Relaxed structures: Au2ZnAt4

In Au2ZnAt4, one Zn atom in 4 was replaced by Al, Ag or Cd. All runs used one cell of 28 atoms, in which the atoms and the lattice relaxed.

Au2ZnAt4 (P-42m), relaxed in r2SCAN (our DFT code):
{"group": "P-42m", "cell": {"a": 6.59, "c": 6.142}, "sites": [["At", "4n", 0.2466, 0.2466, 0.275], ["Au", "2e", 0, 0.5, 0], ["Zn", "1b", 0.5, 0.5, 0.5]]}

Au2ZnAt4 (P-42m), relaxed in r2SCAN+D4 (our DFT code):
{"group": "P-42m", "cell": {"a": 6.535, "c": 6.099}, "sites": [["At", "4n", 0.2436, 0.2436, 0.2774], ["Au", "2e", 0, 0.5, 0], ["Zn", "1b", 0.5, 0.5, 0.5]]}

Au2ZnAt4 (P-42m), relaxed in HSE06 (VASP):
{"group": "P-42m", "cell": {"a": 6.579, "c": 6.203}, "sites": [["At", "4n", 0.2473, 0.2473, 0.2732], ["Au", "2e", 0, 0.5, 0], ["Zn", "1b", 0.5, 0.5, 0.5]]}

Au2ZnAt4 (P-42m), relaxed in PBEsol0 (VASP):
{"group": "P-42m", "cell": {"a": 6.414, "c": 6.057}, "sites": [["At", "4n", 0.2415, 0.2415, 0.2782], ["Au", "2e", 0, 0.5, 0], ["Zn", "1b", 0.5, 0.5, 0.5]]}

Al substituting for Zn in Au2ZnAt4 (P-42m), 1 in 4, relaxed in r2SCAN (our DFT code):
{"group": "I-42m", "cell": {"a": 13.299, "c": 12.343}, "sites": [["Al", "2b", 0, 0, 0.5], ["At", "8i", 0.1189, 0.1189, 0.622], ["At", "8i", 0.1257, 0.1257, 0.113], ["At", "16j", 0.127, 0.3701, 0.392], ["Au", "16j", 0.009, 0.2659, 0.2374], ["Zn", "2a", 0, 0, 0], ["Zn", "4c", 0, 0.5, 0]]}

Al substituting for Zn in Au2ZnAt4 (P-42m), 1 in 4, relaxed in PBEsol (our DFT code):
{"group": "I-42m", "cell": {"a": 13.028, "c": 12.128}, "sites": [["Al", "2b", 0, 0, 0.5], ["At", "8i", 0.1246, 0.1246, 0.6198], ["At", "8i", 0.129, 0.129, 0.11], ["At", "16j", 0.1294, 0.3692, 0.3911], ["Au", "16j", 0.0047, 0.2577, 0.244], ["Zn", "2a", 0, 0, 0], ["Zn", "4c", 0, 0.5, 0]]}

Al substituting for Zn in Au2ZnAt4 (P-42m), 1 in 4, relaxed in r2SCAN+D4 (our DFT code):
{"group": "I-42m", "cell": {"a": 13.176, "c": 12.241}, "sites": [["Al", "2b", 0, 0, 0.5], ["At", "8i", 0.1206, 0.1206, 0.6213], ["At", "8i", 0.1272, 0.1272, 0.1114], ["At", "16j", 0.1284, 0.3683, 0.3935], ["Au", "16j", 0.0076, 0.2652, 0.2386], ["Zn", "2a", 0, 0, 0], ["Zn", "4c", 0, 0.5, 0]]}

Al substituting for Zn in Au2ZnAt4 (P-42m), 1 in 4, relaxed in HSE06 (VASP):
{"group": "I-42m", "cell": {"a": 13.209, "c": 12.471}, "sites": [["Al", "2b", 0, 0, 0.5], ["At", "8i", 0.1203, 0.1203, 0.6193], ["At", "8i", 0.1262, 0.1262, 0.1126], ["At", "16j", 0.1269, 0.3715, 0.3891], ["Au", "16j", 0.0063, 0.2595, 0.2422], ["Zn", "2a", 0, 0, 0], ["Zn", "4c", 0, 0.5, 0]]}

Ag substituting for Zn in Au2ZnAt4 (P-42m), 1 in 4, relaxed in r2SCAN (our DFT code):
{"group": "I-42m", "cell": {"a": 13.068, "c": 12.505}, "sites": [["Ag", "2b", 0, 0, 0.5], ["At", "8i", 0.1267, 0.1267, 0.1142], ["At", "8i", 0.137, 0.137, 0.6139], ["At", "16j", 0.1251, 0.3733, 0.3856], ["Au", "16j", 0.0036, 0.2452, 0.7485], ["Zn", "2a", 0, 0, 0], ["Zn", "4c", 0, 0.5, 0]]}

Ag substituting for Zn in Au2ZnAt4 (P-42m), 1 in 4, relaxed in PBEsol (our DFT code):
{"group": "I-42m", "cell": {"a": 12.826, "c": 12.298}, "sites": [["Ag", "2b", 0, 0, 0.5], ["At", "8i", 0.1292, 0.1292, 0.1131], ["At", "8i", 0.1375, 0.1375, 0.6131], ["At", "16j", 0.1278, 0.3702, 0.3878], ["Au", "16j", 0.0029, 0.2477, 0.7494], ["Zn", "2a", 0, 0, 0], ["Zn", "4c", 0, 0.5, 0]]}

Ag substituting for Zn in Au2ZnAt4 (P-42m), 1 in 4, relaxed in r2SCAN+D4 (our DFT code):
{"group": "I-42m", "cell": {"a": 12.958, "c": 12.422}, "sites": [["Ag", "2b", 0, 0, 0.5], ["At", "8i", 0.1281, 0.1281, 0.1127], ["At", "8i", 0.1385, 0.1385, 0.612], ["At", "16j", 0.1266, 0.3724, 0.3866], ["Au", "16j", 0.003, 0.2445, 0.7481], ["Zn", "2a", 0, 0, 0], ["Zn", "4c", 0, 0.5, 0]]}

Cd substituting for Zn in Au2ZnAt4 (P-42m), 1 in 4, relaxed in r2SCAN (our DFT code):
{"group": "I-42m", "cell": {"a": 13.21, "c": 12.361}, "sites": [["At", "8i", 0.1261, 0.1261, 0.1134], ["At", "8i", 0.1352, 0.1352, 0.6179], ["At", "16j", 0.126, 0.3736, 0.3877], ["Au", "16j", 0.0012, 0.2511, 0.2493], ["Cd", "2b", 0, 0, 0.5], ["Zn", "2a", 0, 0, 0], ["Zn", "4c", 0, 0.5, 0]]}

Cd substituting for Zn in Au2ZnAt4 (P-42m), 1 in 4, relaxed in PBEsol (our DFT code):
{"group": "I-42m", "cell": {"a": 12.97, "c": 12.15}, "sites": [["At", "8i", 0.1286, 0.1286, 0.1123], ["At", "8i", 0.1378, 0.1378, 0.616], ["At", "16j", 0.1283, 0.371, 0.3891], ["Au", "16j", 0.0007, 0.2509, 0.2493], ["Cd", "2b", 0, 0, 0.5], ["Zn", "2a", 0, 0, 0], ["Zn", "4c", 0, 0.5, 0]]}

Cd substituting for Zn in Au2ZnAt4 (P-42m), 1 in 4, relaxed in r2SCAN+D4 (our DFT code):
{"group": "I-42m", "cell": {"a": 13.102, "c": 12.272}, "sites": [["At", "8i", 0.1274, 0.1274, 0.112], ["At", "8i", 0.1368, 0.1368, 0.6163], ["At", "16j", 0.1273, 0.3724, 0.889], ["Au", "16j", 0.0018, 0.2508, 0.2502], ["Cd", "2b", 0, 0, 0.5], ["Zn", "2a", 0, 0, 0], ["Zn", "4c", 0, 0.5, 0]]}

Cd substituting for Zn in Au2ZnAt4 (P-42m), 1 in 4, relaxed in HSE06 (VASP):
{"group": "I-42m", "cell": {"a": 13.185, "c": 12.495}, "sites": [["At", "8i", 0.1256, 0.1256, 0.1144], ["At", "8i", 0.1343, 0.1343, 0.6188], ["At", "16j", 0.1254, 0.374, 0.3868], ["Au", "16j", 0.001, 0.2511, 0.2493], ["Cd", "2b", 0, 0, 0.5], ["Zn", "2a", 0, 0, 0], ["Zn", "4c", 0, 0.5, 0]]}

Cd substituting for Zn in Au2ZnAt4 (P-42m), 1 in 4, relaxed in PBEsol0 (VASP):
{"group": "I-42m", "cell": {"a": 12.858, "c": 12.181}, "sites": [["At", "8i", 0.1287, 0.1287, 0.1125], ["At", "8i", 0.1378, 0.1378, 0.6158], ["At", "16j", 0.1288, 0.3711, 0.3892], ["Au", "16j", 0.0012, 0.2507, 0.2502], ["Cd", "2b", 0, 0, 0.5], ["Zn", "2a", 0, 0, 0], ["Zn", "4c", 0, 0.5, 0]]}
